Relaxed point defects in InGeO3 (P-31m)

Each is one defect in a periodic cell, named by the atoms that it adds and removes. Nearby atoms may have rearranged, and its site needn't be the most stable one. Unless it was free, the lattice is the bulk crystal's, which may come from another functional.

Ge in place of one O atom (Ge17In16O47, charge +4), loosely relaxed in r2SCAN:
80
Lattice="-4.987 -8.6377 0 -9.9739 0 0 0 0 -13.6451" pbc="T T T"
Ge -9.99 -2.876 -13.604
Ge -2.467 -1.443 -13.636
O -10.894 -6.977 -12.684
O -5.507 -4.31 -12.66
O -13.317 -5.978 -12.644
O -8.42 -5.984 -12.567
O -10.629 -4.317 -12.637
O -3.406 -2.736 -12.623
O -5.975 -6.904 -12.502
O -8.34 -2.723 -12.488
O -10.905 -1.631 -12.549
O -7.977 -8.632 -12.45
O -6.57 -1.115 -12.163
In -9.895 -8.346 -11.471
In -7.214 -4.697 -11.504
In -12.442 -4.357 -11.54
In -5.954 -8.613 -11.267
Ge -7.795 -1.768 -10.913
In -9.947 -8.591 -8.784
In -7.462 -4.351 -8.77
In -2.509 -4.305 -8.836
In -5.037 -8.588 -8.732
O -11.845 -8.618 -7.928
O -6.906 -8.615 -7.852
O -9.024 -6.986 -7.867
O -4.048 -6.985 -7.921
O -6.54 -5.963 -7.881
O -11.529 -5.913 -7.908
O -9.346 -4.296 -7.928
O -4.378 -4.303 -7.912
O -6.561 -2.675 -7.942
O -1.584 -2.683 -7.901
O -9.055 -1.588 -7.934
O -4.066 -1.59 -7.893
Ge -12.462 -7.173 -6.859
Ge -9.989 -2.857 -6.871
Ge -5 -2.862 -6.863
Ge -7.491 -1.413 -6.866
Ge -7.492 -7.183 -6.77
Ge -9.974 -5.733 -6.843
Ge -4.987 -5.74 -6.832
Ge -2.515 -1.426 -6.816
O -13.119 -8.615 -5.823
O -10.908 -7.013 -5.801
O -5.902 -7.02 -5.763
O -8.414 -5.887 -5.765
O -3.423 -5.91 -5.803
O -10.598 -4.293 -5.814
O -5.648 -4.296 -5.817
O -8.421 -2.681 -5.826
O -3.451 -2.692 -5.793
O -5.938 -1.598 -5.812
O -0.93 -1.59 -5.801
O -8.13 -8.627 -5.731
In -2.488 -4.294 -4.899
In -10.015 -8.634 -4.846
In -7.49 -4.26 -4.85
In -9.962 -0.003 -4.825
In -7.436 -4.393 -2.155
In -12.312 -4.23 -2.233
In -9.936 -8.591 -2.14
In -10.003 -0.052 -2.138
O -11.413 -5.871 -1.221
O -4.206 -4.45 -1.166
O -9.006 -7.025 -1.057
O -6.49 -5.93 -1.059
O -11.497 -2.659 -1.08
O -6.807 -8.635 -0.996
O -14.022 -7.191 -0.964
O -9.201 -4.247 -0.984
O -6.413 -2.743 -0.995
O -11.82 -8.633 -0.937
O -9.025 -1.546 -0.904
O -4.1 -1.518 -0.943
Ge -12.356 -7.017 -0.196
Ge -4.767 -3.06 -0.175
Ge -7.4 -1.536 -0.137
Ge -7.455 -7.177 -0.044
Ge -4.924 -5.834 -0.014
Ge -9.906 -5.7 -0.035

Ge in place of one O atom (Ge17In16O47, charge +6), loosely relaxed in r2SCAN:
80
Lattice="-4.987 -8.6377 0 -9.9739 0 0 0 0 -13.6451" pbc="T T T"
Ge -7.395 -7.151 -13.636
Ge -4.882 -2.862 -13.527
Ge -2.441 -1.341 -13.483
Ge -9.837 -2.843 -13.446
O -10.849 -6.931 -12.733
O -13.276 -6.099 -12.682
O -5.728 -7.144 -12.645
O -8.276 -5.868 -12.615
O -8.061 -8.536 -12.495
O -10.481 -4.292 -12.505
O -5.458 -4.34 -12.538
O -8.256 -2.642 -12.492
O -5.856 -1.544 -12.539
O -3.252 -2.571 -12.23
O -0.908 -1.402 -12.086
Ge -14.658 -8.531 -11.994
In -9.973 -8.45 -11.592
In -12.373 -4.557 -11.638
In -7.331 -4.323 -11.54
In -2.145 -1.724 -10.253
In -10.043 -8.507 -8.902
In -12.613 -4.654 -8.92
In -7.457 -4.362 -8.911
O -1.954 -0.284 -8.689
O -1.652 -2.809 -8.305
In -4.998 -8.582 -8.068
O -8.975 -1.721 -8.138
O -4.14 -1.648 -8.131
O -13.929 -6.87 -8.027
O -9.034 -6.989 -7.869
O -11.485 -6.021 -7.913
O -6.564 -5.96 -7.86
O -9.308 -4.389 -7.933
O -4.42 -4.328 -7.943
O -6.577 -2.769 -7.888
O -6.846 -0.002 -7.879
Ge -2.577 -1.494 -7.155
Ge -9.945 -2.927 -7.043
Ge -5.017 -2.893 -6.899
Ge -7.474 -1.474 -6.917
Ge -12.435 -7.2 -6.811
Ge -7.563 -7.048 -6.756
Ge -10 -5.743 -6.815
Ge -4.972 -5.732 -6.847
O -0.9 -1.453 -6.31
O -5.823 -7.3 -6.065
O -3.099 -0.037 -6.076
O -3.385 -2.694 -5.983
O -8.314 -0.024 -5.989
O -10.722 -4.235 -5.943
O -8.49 -2.661 -5.851
O -3.419 -5.923 -5.798
O -5.612 -4.34 -5.772
O -5.915 -1.607 -5.828
O -10.899 -7.039 -5.738
O -8.442 -5.878 -5.679
In -2.544 -4.264 -4.83
In -7.483 -4.174 -4.801
In -10.013 -0.185 -4.771
In -4.913 -0.043 -4.847
In -4.984 -8.591 -2.062
In -7.379 -4.355 -2.103
In -2.356 -4.027 -2.106
In -4.778 -0.004 -2.076
O -13.916 -6.963 -1.199
O -11.341 -5.714 -1.213
O -8.926 -6.963 -1.085
O -6.774 -8.625 -0.967
O -6.416 -5.901 -1.031
O -9.177 -4.134 -0.983
O -6.429 -2.742 -1.045
O -11.765 -8.628 -0.944
O -4.089 -4.227 -0.891
O -3.956 -1.589 -0.887
O -11.4 -2.593 -0.753
O -9.1 -1.184 -0.513
Ge -12.269 -6.978 -0.336
Ge -4.855 -5.727 -0.05
Ge -9.807 -5.654 -0.046
Ge -7.31 -1.535 -0.038

Ge in place of one O atom (Ge17In16O47, charge -2), loosely relaxed in r2SCAN:
80
Lattice="-4.987 -8.6377 0 -9.9739 0 0 0 0 -13.6451" pbc="T T T"
Ge -12.396 -7.208 -13.477
Ge -7.409 -1.468 -13.499
O -8.305 -5.887 -12.735
O -3.355 -5.707 -12.687
O -10.581 -4.335 -12.688
O -5.601 -4.328 -12.688
O -8.332 -2.978 -12.726
O -3.316 -2.779 -12.738
O -3.096 -0.018 -12.672
O -10.659 -6.961 -12.613
O -5.93 -6.979 -12.61
O -10.912 -1.69 -12.627
O -5.669 -1.7 -12.628
In -7.382 -4.412 -11.602
In -12.363 -4.249 -11.603
Ge -7.784 -0.035 -11.58
In -4.981 -0.018 -11.575
In -0.314 -0.021 -11.508
In -9.918 -8.636 -8.877
In -5.199 -8.636 -8.855
In -7.51 -4.356 -8.869
In -2.517 -4.279 -8.869
O -11.589 -5.897 -7.852
O -9.373 -4.3 -7.863
O -4.385 -4.333 -7.867
O -6.604 -2.737 -7.857
O -11.788 -8.636 -7.822
O -4.119 -7.073 -7.833
O -9.095 -7.015 -7.783
O -6.611 -5.945 -7.808
O -1.624 -2.69 -7.804
O -9.107 -1.561 -7.83
O -4.107 -1.619 -7.784
O -6.967 -8.636 -7.72
Ge -12.5 -7.203 -6.823
Ge -5.026 -5.782 -6.799
Ge -10.021 -5.733 -6.786
Ge -10.012 -2.852 -6.794
Ge -5.035 -2.902 -6.79
Ge -7.515 -1.433 -6.823
Ge -7.55 -7.193 -6.7
Ge -2.564 -1.441 -6.699
O -3.46 -5.93 -5.759
O -10.656 -4.297 -5.755
O -5.671 -4.337 -5.759
O -8.446 -2.705 -5.753
O -13.115 -8.636 -5.741
O -10.96 -6.993 -5.73
O -5.953 -7.031 -5.697
O -8.457 -5.881 -5.704
O -3.472 -2.753 -5.703
O -5.973 -1.642 -5.734
O -0.966 -1.601 -5.696
O -8.204 -8.635 -5.635
In -4.985 -8.634 -4.719
In -2.519 -4.359 -4.713
In -7.504 -4.277 -4.705
In -5.116 0 -4.717
In -12.391 -4.389 -2.016
In -7.41 -4.283 -2.011
In -9.834 -0.01 -2.013
In -5.041 -0.019 -2.017
O -8.967 -7.046 -1.169
O -6.478 -5.957 -1.153
O -9.355 -4.339 -1.212
O -4.352 -4.341 -1.193
O -11.467 -2.711 -1.16
O -3.973 -1.629 -1.181
O -11.493 -6.002 -1.069
O -6.493 -2.663 -1.092
O -1.755 -0.013 -1.09
O -13.974 -7.057 -0.992
O -8.986 -1.62 -1.019
O -6.829 -0.012 -1.005
Ge -7.431 -7.209 -0.084
Ge -9.893 -5.761 -0.101
Ge -9.923 -2.91 -0.058
Ge -4.903 -2.908 -0.106
Ge -2.443 -1.458 -0.091
Ge -4.936 -5.762 -0.04

Ge in place of one O atom (Ge17In16O47, charge +3, atomic moments summing to 0.5 μB), loosely relaxed in r2SCAN:
80
Lattice="-4.987 -8.6377 0 -9.9739 0 0 0 0 -13.6451" pbc="T T T"
Ge -9.981 -2.872 -13.59
Ge -2.472 -1.445 -13.604
O -10.893 -7.019 -12.686
O -8.068 -8.635 -12.577
O -5.912 -7.005 -12.565
O -13.331 -6.015 -12.6
O -8.401 -6.002 -12.57
O -10.584 -4.324 -12.585
O -5.571 -4.333 -12.611
O -3.41 -2.721 -12.56
O -8.28 -2.692 -12.528
O -10.875 -1.612 -12.542
O -6.121 -1.461 -12.474
In -5.155 -8.594 -11.458
In -9.847 -8.442 -11.528
In -7.347 -4.586 -11.498
In -12.439 -4.355 -11.537
Ge -7.543 -1.535 -11.077
In -9.993 -8.597 -8.815
In -7.508 -4.318 -8.796
In -2.539 -4.297 -8.836
In -5.062 -8.581 -8.741
O -11.871 -8.611 -7.905
O -6.923 -8.608 -7.861
O -9.069 -6.987 -7.881
O -4.088 -6.982 -7.876
O -11.57 -5.907 -7.894
O -6.578 -5.922 -7.861
O -9.382 -4.288 -7.904
O -4.389 -4.292 -7.869
O -6.587 -2.681 -7.901
O -1.618 -2.682 -7.877
O -9.082 -1.586 -7.912
O -4.102 -1.58 -7.875
Ge -12.496 -7.169 -6.836
Ge -7.525 -7.169 -6.793
Ge -10.013 -5.729 -6.837
Ge -5.02 -5.728 -6.807
Ge -10.019 -2.852 -6.848
Ge -5.029 -2.853 -6.829
Ge -7.518 -1.411 -6.848
Ge -2.545 -1.416 -6.812
O -13.142 -8.613 -5.799
O -8.161 -8.611 -5.75
O -10.935 -7.01 -5.787
O -5.95 -7.005 -5.753
O -8.456 -5.893 -5.768
O -3.453 -5.906 -5.767
O -10.639 -4.291 -5.79
O -5.668 -4.287 -5.775
O -8.453 -2.676 -5.799
O -3.477 -2.672 -5.762
O -5.966 -1.584 -5.781
O -0.963 -1.58 -5.787
In -2.526 -4.284 -4.854
In -10.029 -8.62 -4.818
In -5.012 -8.623 -4.828
In -7.53 -4.274 -4.841
In -7.451 -4.45 -2.153
In -2.429 -4.205 -2.176
In -9.882 -8.617 -2.124
In -0.032 -0.022 -2.128
O -11.433 -5.834 -1.175
O -8.997 -7.001 -1.086
O -6.421 -2.799 -1.112
O -11.835 -8.629 -0.98
O -14.008 -7.141 -1
O -6.494 -5.949 -1.047
O -4.227 -4.395 -1.046
O -9.195 -4.25 -0.959
O -11.506 -2.692 -1.023
O -4.084 -1.577 -0.97
O -1.831 -0.026 -1.037
O -9.032 -1.555 -0.947
Ge -12.362 -7.023 -0.188
Ge -7.375 -1.576 -0.249
Ge -7.447 -7.22 -0.029
Ge -4.938 -5.808 0
Ge -9.899 -5.714 -0.024
Ge -4.861 -2.986 -0.04

Ge in place of one O atom (Ge17In16O47, charge -1, atomic moments summing to 0.7 μB), loosely relaxed in r2SCAN:
80
Lattice="-4.987 -8.6377 0 -9.9739 0 0 0 0 -13.6451" pbc="T T T"
Ge -12.364 -7.213 -13.628
Ge -7.358 -1.442 -13.62
O -8.324 -5.895 -12.678
O -3.316 -2.782 -12.699
O -5.7 -1.667 -12.662
O -3.097 -0.016 -12.655
O -10.721 -6.992 -12.644
O -5.925 -6.99 -12.597
O -13.312 -5.858 -12.628
O -10.548 -4.318 -12.634
O -5.566 -4.34 -12.647
O -8.318 -2.805 -12.625
O -10.9 -1.659 -12.6
In -7.385 -4.371 -11.596
In -12.374 -4.298 -11.595
In -4.958 -0.014 -11.56
Ge -7.778 -0.026 -11.524
In -0.32 -0.001 -11.466
In -7.521 -4.357 -8.872
In -2.536 -4.29 -8.871
In -4.939 -0.001 -8.865
In -0.221 -0.003 -8.83
O -11.601 -5.905 -7.861
O -9.384 -4.308 -7.871
O -4.4 -4.336 -7.872
O -6.616 -2.738 -7.863
O -4.13 -7.074 -7.841
O -9.106 -7.02 -7.791
O -6.622 -5.949 -7.819
O -1.636 -2.695 -7.824
O -9.117 -1.569 -7.842
O -4.12 -1.624 -7.795
O -6.818 -0.002 -7.837
O -1.997 -0.002 -7.74
Ge -12.513 -7.207 -6.829
Ge -5.039 -5.783 -6.806
Ge -10.035 -5.739 -6.796
Ge -10.026 -2.861 -6.81
Ge -5.05 -2.905 -6.798
Ge -7.526 -1.436 -6.831
Ge -7.56 -7.196 -6.711
Ge -2.574 -1.448 -6.714
O -3.474 -5.937 -5.763
O -10.666 -4.303 -5.765
O -5.681 -4.339 -5.764
O -8.462 -2.704 -5.763
O -8.141 -0.003 -5.751
O -10.974 -7 -5.736
O -5.964 -7.037 -5.708
O -8.474 -5.893 -5.711
O -3.487 -2.751 -5.714
O -5.986 -1.643 -5.739
O -0.978 -1.609 -5.713
O -3.216 -0.004 -5.649
In -2.533 -4.359 -4.747
In -7.522 -4.283 -4.748
In -5.115 -0.003 -4.746
In -0.013 -0.006 -4.74
In -12.383 -4.322 -2.053
In -7.4 -4.326 -2.052
In -9.894 -0.021 -2.053
In -4.922 -0.017 -2.069
O -3.959 -1.653 -1.158
O -8.966 -7.018 -1.14
O -6.466 -5.955 -1.117
O -11.477 -5.938 -1.082
O -4.299 -4.369 -1.128
O -9.283 -4.299 -1.115
O -11.436 -2.699 -1.122
O -6.481 -2.713 -1.091
O -6.773 -0.006 -1.095
O -1.781 -0.008 -1.079
O -13.972 -7.09 -1.007
O -8.971 -1.576 -1.002
Ge -7.433 -7.201 -0.057
Ge -9.89 -5.736 -0.067
Ge -4.89 -2.928 -0.081
Ge -2.436 -1.46 -0.06
Ge -4.921 -5.789 -0.014
Ge -9.898 -2.871 -0.007

O in place of one In atom (Ge16In15O49, charge +1), loosely relaxed in r2SCAN:
80
Lattice="-4.987 -8.6377 0 -9.9739 0 0 0 0 -13.6451" pbc="T T T"
Ge -12.416 -7.221 -13.554
Ge -7.427 -1.416 -13.554
O -0.305 -0.002 -12.787
O -3.424 -0.001 -12.736
O -3.447 -5.961 -12.556
O -8.371 -5.867 -12.635
O -5.621 -4.441 -12.573
O -10.604 -4.197 -12.575
O -3.381 -2.774 -12.635
O -8.432 -2.677 -12.557
O -6.038 -7.401 -12.502
O -10.854 -6.863 -12.538
O -5.865 -1.775 -12.537
O -1.051 -1.232 -12.499
O -7.725 0 -12.42
In -10.243 -8.637 -11.601
In -12.471 -4.369 -11.585
In -7.487 -4.273 -11.584
In -12.455 -4.344 -8.893
In -7.469 -4.305 -8.894
In -4.979 -0.003 -8.913
In -9.945 -0.002 -8.089
O -13.933 -6.902 -7.992
O -8.947 -1.743 -7.993
O -1.977 -0.005 -8.033
O -9.067 -7.034 -7.865
O -6.54 -5.906 -7.871
O -11.528 -2.742 -7.871
O -4.082 -1.611 -7.865
O -11.509 -5.897 -7.828
O -9.3 -4.353 -7.842
O -4.314 -4.293 -7.845
O -6.524 -2.75 -7.83
O -6.805 -0.004 -7.833
Ge -7.497 -7.19 -6.868
Ge -2.511 -1.457 -6.868
Ge -12.417 -7.178 -6.815
Ge -9.954 -5.766 -6.781
Ge -4.961 -5.723 -6.834
Ge -9.948 -2.923 -6.834
Ge -4.968 -2.881 -6.784
Ge -7.432 -1.469 -6.816
O -5.813 -7.187 -5.97
O -10.803 -1.464 -5.965
O -8.273 -0.004 -5.929
O -13.388 -5.943 -5.758
O -8.366 -5.942 -5.753
O -8.402 -2.703 -5.757
O -3.381 -2.705 -5.754
O -3.089 -0.005 -5.807
O -10.892 -7.04 -5.723
O -10.591 -4.305 -5.729
O -5.603 -4.342 -5.729
O -5.906 -1.607 -5.725
In -4.913 -0.005 -4.752
In -12.466 -4.34 -4.739
In -7.477 -4.306 -4.741
In -9.976 -0.005 -4.654
In -4.959 -0.002 -2.05
In -7.444 -4.373 -2.02
In -2.463 -4.263 -2.02
In -0.071 -0.001 -1.941
O -9.091 -6.931 -1.125
O -4.351 -4.378 -1.071
O -9.335 -4.264 -1.074
O -4.102 -1.709 -1.125
O -2.018 0 -1.146
O -14.008 -7.103 -0.976
O -6.516 -6.008 -0.991
O -11.578 -5.867 -0.996
O -6.588 -2.769 -0.997
O -1.526 -2.63 -0.991
O -9.019 -1.535 -0.976
O -6.776 0.001 -1.03
Ge -7.606 -7.231 -0.03
Ge -4.936 -5.803 -0.01
Ge -9.98 -5.68 -0.009
Ge -4.992 -2.961 -0.007
Ge -9.918 -2.841 -0.016
Ge -2.618 -1.408 -0.029

O in place of one In atom (Ge16In15O49, charge +3), loosely relaxed in r2SCAN:
80
Lattice="-4.987 -8.6377 0 -9.9739 0 0 0 0 -13.6451" pbc="T T T"
Ge -12.483 -7.208 -13.57
Ge -10.021 -5.744 -13.643
Ge -7.495 -1.411 -13.575
O -8.284 -8.62 -12.698
O -10.905 -6.98 -12.558
O -8.388 -5.93 -12.637
O -3.459 -5.889 -12.599
O -5.619 -4.355 -12.622
O -10.609 -4.258 -12.589
O -8.434 -2.718 -12.583
O -3.409 -2.695 -12.639
O -5.914 -1.629 -12.566
O -13.032 -8.63 -12.524
O -0.995 -1.263 -12.401
O -5.93 -7.605 -12.306
O -0.406 -0.093 -11.928
In -7.486 -4.306 -11.577
In -2.513 -4.306 -11.575
In -10.072 -8.625 -11.533
In -12.437 -4.342 -8.869
In -7.454 -4.313 -8.876
In -4.954 -0.01 -8.869
In -9.94 -0.008 -8.159
O -13.923 -6.916 -8.011
O -8.94 -1.738 -7.998
O -1.967 -0.014 -8.02
O -9.051 -7.038 -7.858
O -6.526 -5.929 -7.897
O -9.289 -4.355 -7.858
O -4.315 -4.3 -7.882
O -11.51 -2.738 -7.877
O -6.509 -2.743 -7.852
O -4.06 -1.622 -7.866
O -11.49 -5.905 -7.845
O -6.789 -0.008 -7.845
Ge -7.481 -7.193 -6.863
Ge -4.952 -5.731 -6.862
Ge -2.495 -1.467 -6.86
Ge -12.411 -7.181 -6.837
Ge -9.937 -5.762 -6.792
Ge -9.931 -2.926 -6.841
Ge -4.957 -2.893 -6.805
Ge -7.424 -1.474 -6.832
O -5.81 -7.166 -5.958
O -10.801 -1.495 -5.946
O -8.234 -0.006 -5.93
O -13.378 -5.941 -5.788
O -8.355 -5.947 -5.755
O -5.59 -4.35 -5.76
O -8.387 -2.705 -5.768
O -3.376 -2.718 -5.764
O -3.076 -0.012 -5.796
O -10.891 -7.026 -5.732
O -10.568 -4.31 -5.739
O -5.899 -1.626 -5.735
In -12.443 -4.347 -4.787
In -7.453 -4.313 -4.786
In -4.924 -0.009 -4.824
In -9.954 -0.006 -4.725
In -10.077 -8.631 -2.115
In -12.391 -4.263 -2.082
In -7.436 -4.343 -2.06
In -4.997 -8.632 -2.043
O -6.869 -8.625 -1.069
O -9.129 -6.989 -1.146
O -9.34 -4.343 -1.104
O -4.345 -4.25 -1.148
O -4.123 -1.606 -1.125
O -11.848 -8.623 -1.03
O -4.106 -7.076 -0.97
O -11.606 -5.885 -0.998
O -6.613 -2.721 -1.014
O -9.089 -1.546 -0.975
O -6.514 -5.997 -0.899
O -1.53 -2.636 -0.921
Ge -7.647 -7.226 -0.107
Ge -4.877 -5.639 -0.107
Ge -9.88 -2.942 -0.059
Ge -2.624 -1.392 -0.076
Ge -5.029 -2.854 -0.014

O in place of one In atom (Ge16In15O49, charge -1), loosely relaxed in r2SCAN:
80
Lattice="-4.987 -8.6377 0 -9.9739 0 0 0 0 -13.6451" pbc="T T T"
Ge -7.586 -7.195 -13.619
Ge -5.164 -5.782 -13.567
Ge -10.149 -2.854 -13.566
Ge -2.596 -1.439 -13.62
Ge -12.618 -7.141 -13.488
Ge -7.628 -1.496 -13.484
O -3.339 0 -12.667
O -8.589 -5.919 -12.621
O -10.766 -4.36 -12.629
O -5.77 -4.275 -12.625
O -3.595 -2.719 -12.622
O -11.018 -6.996 -12.543
O -6.162 -6.891 -12.519
O -3.551 -5.839 -12.539
O -8.535 -2.803 -12.539
O -1.168 -1.737 -12.522
O -6.025 -1.64 -12.542
O -8.066 -0.002 -12.098
In -10.104 -8.635 -11.606
In -7.568 -4.436 -11.598
In -2.586 -4.208 -11.595
O -9.304 -0.02 -11.297
In -14.641 -8.636 -9.12
In -9.851 -8.637 -8.924
In -12.348 -4.338 -8.925
In -7.361 -4.3 -8.925
O -13.894 -7.022 -7.961
O -8.907 -1.614 -7.961
O -1.619 0.001 -7.999
O -8.901 -7.035 -7.936
O -11.4 -5.928 -7.91
O -6.415 -5.9 -7.925
O -9.203 -4.324 -7.896
O -4.217 -4.312 -7.896
O -11.403 -2.737 -7.926
O -6.414 -2.709 -7.909
O -3.915 -1.601 -7.936
O -6.733 0.001 -7.924
Ge -12.34 -7.2 -6.865
Ge -7.317 -7.204 -6.915
Ge -4.86 -5.755 -6.868
Ge -9.847 -2.881 -6.869
Ge -4.847 -2.869 -6.85
Ge -7.354 -1.437 -6.865
Ge -2.331 -1.432 -6.916
Ge -9.834 -5.767 -6.85
O -2.994 0.001 -5.868
O -10.761 -7.054 -5.816
O -5.77 -7.045 -5.828
O -13.263 -5.926 -5.826
O -8.259 -5.939 -5.824
O -10.491 -4.323 -5.794
O -5.504 -4.314 -5.793
O -8.277 -2.71 -5.825
O -3.272 -2.697 -5.824
O -10.757 -1.592 -5.829
O -5.774 -1.583 -5.816
O -8.017 0 -5.811
In -12.355 -4.308 -4.773
In -7.368 -4.328 -4.774
In -9.86 0 -4.754
In -4.845 0 -4.756
In -7.609 -4.311 -2.034
In -2.621 -4.32 -2.035
In -5.176 -0.001 -1.974
In -0.122 -0.003 -1.97
O -6.977 -8.635 -1.064
O -9.183 -7.012 -1.091
O -6.678 -5.934 -1.113
O -4.491 -4.356 -1.076
O -9.481 -4.28 -1.077
O -1.689 -2.698 -1.115
O -4.192 -1.625 -1.092
O -11.701 -5.966 -1.049
O -6.711 -2.671 -1.046
O -4.199 -7.103 -0.882
O -9.181 -1.536 -0.882
O -7.007 0 -0.808
Ge -10.109 -5.75 -0.044
Ge -5.117 -2.886 -0.043

O in place of one In atom (Ge16In15O49, charge -3), loosely relaxed in r2SCAN:
80
Lattice="-4.987 -8.6377 0 -9.9739 0 0 0 0 -13.6451" pbc="T T T"
O -8.194 -8.634 -12.7
O -5.953 -6.962 -12.696
O -3.386 -5.856 -12.703
O -8.368 -2.782 -12.694
O -10.928 -1.658 -12.682
O -8.068 -0.001 -12.688
O -10.885 -7.024 -12.623
O -8.431 -5.912 -12.626
O -10.62 -4.342 -12.622
O -5.627 -4.291 -12.626
O -3.438 -2.722 -12.621
O -5.892 -1.609 -12.624
In -9.988 -8.634 -11.646
In -7.466 -4.345 -11.647
In -2.489 -4.303 -11.646
O -5.047 -8.524 -10.801
In -12.466 -4.327 -8.907
In -7.473 -4.337 -8.907
In -9.967 -0.016 -8.935
In -4.984 -0.007 -8.905
O -9.049 -7.048 -7.858
O -11.541 -5.924 -7.86
O -9.321 -4.329 -7.861
O -4.336 -4.328 -7.858
O -6.555 -2.733 -7.861
O -4.064 -1.607 -7.861
O -14.032 -7.044 -7.801
O -6.564 -5.91 -7.822
O -11.552 -2.745 -7.831
O -9.045 -1.614 -7.811
O -6.811 -0.009 -7.831
O -1.849 -0.01 -7.802
Ge -12.471 -7.206 -6.795
Ge -7.474 -7.215 -6.793
Ge -9.971 -5.767 -6.814
Ge -4.979 -5.775 -6.792
Ge -9.968 -2.884 -6.798
Ge -4.985 -2.889 -6.814
Ge -7.484 -1.449 -6.798
Ge -2.488 -1.442 -6.796
O -10.897 -7.035 -5.754
O -8.412 -5.935 -5.752
O -10.607 -4.332 -5.754
O -5.619 -4.323 -5.752
O -3.423 -2.721 -5.754
O -5.91 -1.62 -5.755
O -5.918 -7.03 -5.719
O -13.382 -5.918 -5.731
O -8.396 -2.737 -5.739
O -10.903 -1.627 -5.725
O -8.104 -0.011 -5.725
O -3.149 -0.01 -5.732
In -12.459 -4.317 -4.726
In -7.473 -4.336 -4.729
In -9.97 -0.011 -4.699
In -4.997 -0.009 -4.726
In -12.491 -4.362 -2.028
In -7.512 -4.265 -2.03
In -9.971 -0.003 -1.963
In -4.939 -0.002 -2.027
O -11.803 -8.636 -1.168
O -4.033 -6.979 -1.153
O -6.571 -5.894 -1.181
O -1.581 -2.736 -1.165
O -6.897 -8.636 -1.149
O -9.029 -7 -1.1
O -11.526 -5.961 -1.098
O -9.377 -4.315 -1.097
O -4.386 -4.316 -1.102
O -6.536 -2.673 -1.098
O -9.017 -1.661 -1.147
O -4.035 -1.635 -1.096
Ge -12.486 -7.235 -0.016
Ge -7.444 -7.187 -0.025
Ge -9.978 -5.759 -0.038
Ge -5.014 -5.783 -0.026
Ge -4.985 -2.874 -0.038
Ge -9.998 -2.85 -0.013
Ge -7.495 -1.403 -0.014
Ge -2.451 -1.442 -0.013

O in place of one In atom (Ge16In15O49, charge -5), loosely relaxed in r2SCAN:
80
Lattice="-4.987 -8.6377 0 -9.9739 0 0 0 0 -13.6451" pbc="T T T"
O -10.925 -7.075 -12.758
O -8.194 -0.018 -12.77
O -8.478 -5.906 -12.668
O -3.439 -5.898 -12.696
O -10.685 -4.375 -12.654
O -8.442 -2.784 -12.694
O -5.974 -1.617 -12.694
O -3.281 -0.01 -12.741
O -5.999 -6.992 -12.646
O -5.692 -4.313 -12.627
O -3.494 -2.765 -12.644
O -1.018 -1.69 -12.642
In -7.536 -4.352 -11.628
In -2.537 -4.334 -11.624
In -5.18 -0.009 -11.554
O -11.812 -8.283 -10.163
In -13.972 -8.543 -10.074
In -10.058 -8.595 -8.91
In -12.475 -4.355 -8.862
In -7.5 -4.28 -8.859
O -6.958 -8.63 -7.872
O -6.584 -5.894 -7.867
O -9.349 -4.292 -7.856
O -4.358 -4.324 -7.865
O -1.605 -2.733 -7.858
O -13.963 -7.037 -7.807
O -9.132 -6.989 -7.802
O -6.583 -2.746 -7.762
O -8.981 -1.579 -7.793
O -4.157 -1.613 -7.788
O -11.564 -5.873 -7.746
O -6.653 -0.004 -7.481
Ge -7.511 -7.23 -6.862
Ge -4.982 -5.821 -6.854
Ge -2.533 -1.39 -6.862
Ge -5.001 -2.903 -6.758
Ge -9.976 -2.796 -6.848
Ge -12.495 -7.187 -6.704
Ge -9.985 -5.715 -6.746
Ge -7.516 -1.441 -6.693
O -5.959 -7.027 -5.765
O -8.394 -5.901 -5.752
O -5.615 -4.373 -5.752
O -0.979 -1.591 -5.76
O -8.178 -8.625 -5.699
O -3.465 -5.908 -5.665
O -10.601 -4.249 -5.738
O -8.458 -2.717 -5.652
O -3.416 -2.717 -5.747
O -13.109 -8.627 -5.575
O -10.94 -6.902 -5.587
O -5.965 -1.739 -5.576
In -5.061 -8.628 -4.757
In -12.456 -4.303 -4.762
In -7.46 -4.316 -4.757
In -5.057 -0.002 -4.778
In -7.561 -4.332 -2.073
In -2.59 -4.343 -2.071
In -4.99 -0.018 -2.072
In -0.049 -0.018 -2.046
O -9.053 -6.999 -1.163
O -4.108 -6.995 -1.163
O -11.597 -5.954 -1.16
O -9.102 -1.68 -1.161
O -6.9 -0.028 -1.228
O -6.615 -5.927 -1.147
O -9.428 -4.322 -1.121
O -4.443 -4.344 -1.099
O -6.611 -2.729 -1.123
O -1.644 -2.747 -1.144
O -4.089 -1.664 -1.126
O -1.918 -0.022 -1.133
Ge -12.534 -7.252 -0.074
Ge -10.031 -5.785 -0.095
Ge -5.05 -2.889 -0.054
Ge -7.559 -1.43 -0.065
Ge -7.498 -7.222 -0.012
Ge -5.07 -5.809 -0.012
Ge -10.068 -2.87 -0.018
Ge -2.518 -1.45 0.001
